Relaxed surfaces of LaSrPt6P2 (P-4m2)

Miller indices refer to the conventional cell with roughly a = 5.8 Å, c = 5.5 Å. A slab's termination, or an adsorbate's site, needn't be the most stable one. Unless it was free, the lattice is the bulk crystal's, which may come from another functional.

A (201) slab (3 La, 6 P, 18 Pt and 3 Sr atoms), relaxed in RPBE with the first 18 atoms held:
30
Lattice="5.9337 0 0 0 12.4723 0 0 0 22.3199" pbc="T T F"
P 2.967 3.529 6.682
Pt 0 10.418 7.01
Sr 2.967 11.205 7.187
La 0 5.042 7.414
Pt 1.55 1.843 7.471
Pt 4.384 1.843 7.471
Pt 2.967 5.64 7.536
Pt 1.356 8.088 7.478
Pt 4.578 8.088 7.478
P 0 0.04 7.933
P 2.967 8.299 9.18
Pt 0 2.754 9.553
Sr 2.967 3.413 9.91
Pt 1.429 6.557 9.862
Pt 4.504 6.557 9.862
La 0 9.649 9.91
Pt 1.429 0.269 9.958
Pt 4.504 0.269 9.958
Pt 2.967 10.257 10.231
P 0 4.729 10.714
P 2.967 0.499 11.894
Pt 0 7.4 12.259
Pt 1.373 11.22 12.329
Pt 4.56 11.22 12.329
La 0 1.902 12.437
Pt 1.58 4.886 12.392
Pt 4.354 4.886 12.392
Sr 2.967 8.056 12.673
Pt 2.967 2.57 12.867
P 0 9.489 13.156

A (201) slab (3 La, 6 P, 18 Pt and 3 Sr atoms), relaxed in RPBE with the first 18 atoms held:
30
Lattice="5.9337 0 0 0 12.4723 0 0 0 22.3199" pbc="T T F"
P 0 9.511 6.653
Pt 2.967 2.601 6.956
Sr 2.967 8.081 7.156
La 0 1.948 7.384
Pt 1.567 4.905 7.462
Pt 4.367 4.905 7.462
Pt 1.367 11.249 7.478
Pt 4.567 11.249 7.478
Pt 0 7.423 7.557
P 2.967 0.519 7.914
P 0 4.764 9.18
Pt 2.967 10.309 9.553
Pt 1.429 0.269 9.862
Pt 4.504 0.269 9.862
Sr 2.967 3.413 9.91
La 0 9.649 9.91
Pt 1.429 6.557 9.958
Pt 4.504 6.557 9.958
Pt 0 2.796 10.229
P 2.967 8.312 10.657
P 0 0.05 11.876
Pt 1.541 1.865 12.332
Pt 4.393 1.865 12.332
Pt 2.967 5.653 12.282
Pt 1.354 8.1 12.348
Pt 4.579 8.1 12.348
La 0 5.06 12.414
Sr 2.967 11.225 12.634
Pt 0 10.433 12.81
P 2.967 3.539 13.129

A (201) slab with O added as an adsorbate (3 La, 1 O, 6 P, 18 Pt and 3 Sr atoms), relaxed in RPBE with the first 18 atoms held:
31
Lattice="5.9337 0 0 0 12.4723 0 0 0 22.3199" pbc="T T F"
P 2.967 3.529 6.682
Pt 0 10.418 7.01
Sr 2.967 11.205 7.187
La 0 5.042 7.414
Pt 1.55 1.843 7.471
Pt 4.384 1.843 7.471
Pt 2.967 5.64 7.536
Pt 1.356 8.088 7.478
Pt 4.578 8.088 7.478
P 0 0.04 7.933
P 2.967 8.299 9.18
Pt 0 2.754 9.553
Sr 2.967 3.413 9.91
Pt 1.429 6.557 9.862
Pt 4.504 6.557 9.862
La 0 9.649 9.91
Pt 1.429 0.269 9.958
Pt 4.504 0.269 9.958
Pt 2.967 10.233 10.267
P 0 4.719 10.715
P 2.967 0.435 11.872
Pt 0 7.539 12.182
La 0 1.872 12.449
Pt 1.59 4.868 12.37
Pt 4.343 4.868 12.37
Pt 1.357 11.177 12.355
Pt 4.577 11.177 12.355
Pt 2.967 2.522 12.834
Sr 2.967 8.04 12.896
P 0 9.505 13.359
O 0 9.288 14.871

A (201) slab with O added as an adsorbate (3 La, 1 O, 6 P, 18 Pt and 3 Sr atoms), relaxed in RPBE with the first 18 atoms held:
31
Lattice="5.9337 0 0 0 12.4723 0 0 0 22.3199" pbc="T T F"
P 0 9.511 6.653
Pt 2.967 2.601 6.956
Sr 2.967 8.081 7.156
La 0 1.948 7.384
Pt 1.567 4.905 7.462
Pt 4.367 4.905 7.462
Pt 1.367 11.249 7.478
Pt 4.567 11.249 7.478
Pt 0 7.423 7.557
P 2.967 0.519 7.914
P 0 4.764 9.18
Pt 2.967 10.309 9.553
Pt 1.429 0.269 9.862
Pt 4.504 0.269 9.862
Sr 2.967 3.413 9.91
La 0 9.649 9.91
Pt 1.429 6.557 9.958
Pt 4.504 6.557 9.958
Pt 0 2.803 10.248
P 2.967 8.321 10.661
P 0 0.142 11.859
Pt 1.596 1.895 12.338
Pt 4.338 1.895 12.338
Pt 2.967 5.579 12.271
Pt 1.349 8.135 12.336
Pt 4.584 8.135 12.336
La 0 5.101 12.451
Sr 2.967 11.246 12.683
Pt 0 10.502 12.778
P 2.967 3.541 13.374
O 2.967 3.682 14.888

A (201) slab with O added as an adsorbate (3 La, 1 O, 6 P, 18 Pt and 3 Sr atoms), relaxed in RPBE with the first 18 atoms held:
31
Lattice="5.9337 0 0 0 12.4723 0 0 0 22.3199" pbc="T T F"
P 2.967 3.529 6.682
Pt 0 10.418 7.01
Sr 2.967 11.205 7.187
La 0 5.042 7.414
Pt 1.55 1.843 7.471
Pt 4.384 1.843 7.471
Pt 2.967 5.64 7.536
Pt 1.356 8.088 7.478
Pt 4.578 8.088 7.478
P 0 0.04 7.933
P 2.967 8.299 9.18
Pt 0 2.754 9.553
Sr 2.967 3.413 9.91
Pt 1.429 6.557 9.862
Pt 4.504 6.557 9.862
La 0 9.649 9.91
Pt 1.429 0.269 9.958
Pt 4.504 0.269 9.958
Pt 2.954 10.228 10.276
P 5.928 4.721 10.717
P 2.926 0.444 11.88
Pt 0.072 7.506 12.162
Pt 4.569 11.225 12.304
La 5.916 1.882 12.444
Pt 1.589 4.889 12.368
Pt 4.336 4.865 12.375
Pt 1.343 11.166 12.423
Pt 2.945 2.532 12.84
Sr 3.068 8.096 13.146
P 5.802 9.475 13.282
O 5.167 9.143 14.661

A (201) slab with CO added as an adsorbate (1 C, 3 La, 1 O, 6 P, 18 Pt and 3 Sr atoms), relaxed in RPBE with the first 18 atoms held:
32
Lattice="5.9337 0 0 0 12.4723 0 0 0 22.3199" pbc="T T F"
P 2.967 3.529 6.682
Pt 0 10.418 7.01
Sr 2.967 11.205 7.187
La 0 5.042 7.414
Pt 1.55 1.843 7.471
Pt 4.384 1.843 7.471
Pt 2.967 5.64 7.536
Pt 1.356 8.088 7.478
Pt 4.578 8.088 7.478
P 0 0.04 7.933
P 2.967 8.299 9.18
Pt 0 2.754 9.553
Sr 2.967 3.413 9.91
Pt 1.429 6.557 9.862
Pt 4.504 6.557 9.862
La 0 9.649 9.91
Pt 1.429 0.269 9.958
Pt 4.504 0.269 9.958
Pt 2.971 10.264 10.231
P 5.817 4.704 10.755
P 2.974 0.537 11.877
Pt 0.083 7.504 12.233
Pt 1.572 4.957 12.309
Pt 1.39 11.268 12.337
Pt 4.565 11.265 12.339
La 0.016 1.875 12.397
Pt 4.45 5.062 12.68
Sr 3.018 8.185 12.693
Pt 2.966 2.608 12.821
P 0.018 9.565 13.177
C 3.971 5.342 14.48
O 3.807 5.428 15.631

A (201) slab with CO added as an adsorbate (1 C, 3 La, 1 O, 6 P, 18 Pt and 3 Sr atoms), relaxed in RPBE with the first 18 atoms held:
32
Lattice="5.9337 0 0 0 12.4723 0 0 0 22.3199" pbc="T T F"
P 2.967 3.529 6.682
Pt 0 10.418 7.01
Sr 2.967 11.205 7.187
La 0 5.042 7.414
Pt 1.55 1.843 7.471
Pt 4.384 1.843 7.471
Pt 2.967 5.64 7.536
Pt 1.356 8.088 7.478
Pt 4.578 8.088 7.478
P 0 0.04 7.933
P 2.967 8.299 9.18
Pt 0 2.754 9.553
Sr 2.967 3.413 9.91
Pt 1.429 6.557 9.862
Pt 4.504 6.557 9.862
La 0 9.649 9.91
Pt 1.429 0.269 9.958
Pt 4.504 0.269 9.958
Pt 2.967 10.259 10.245
P 0 4.729 10.73
P 2.967 0.54 11.872
Pt 0 7.536 12.238
Pt 1.378 11.283 12.347
Pt 4.556 11.283 12.347
La 0 1.848 12.38
Pt 1.641 5.108 12.378
Pt 4.293 5.108 12.378
Pt 2.966 2.61 12.819
Sr 2.967 8.255 12.787
P 0 9.585 13.202
C 2.966 5.011 13.97
O 2.966 5.07 15.161
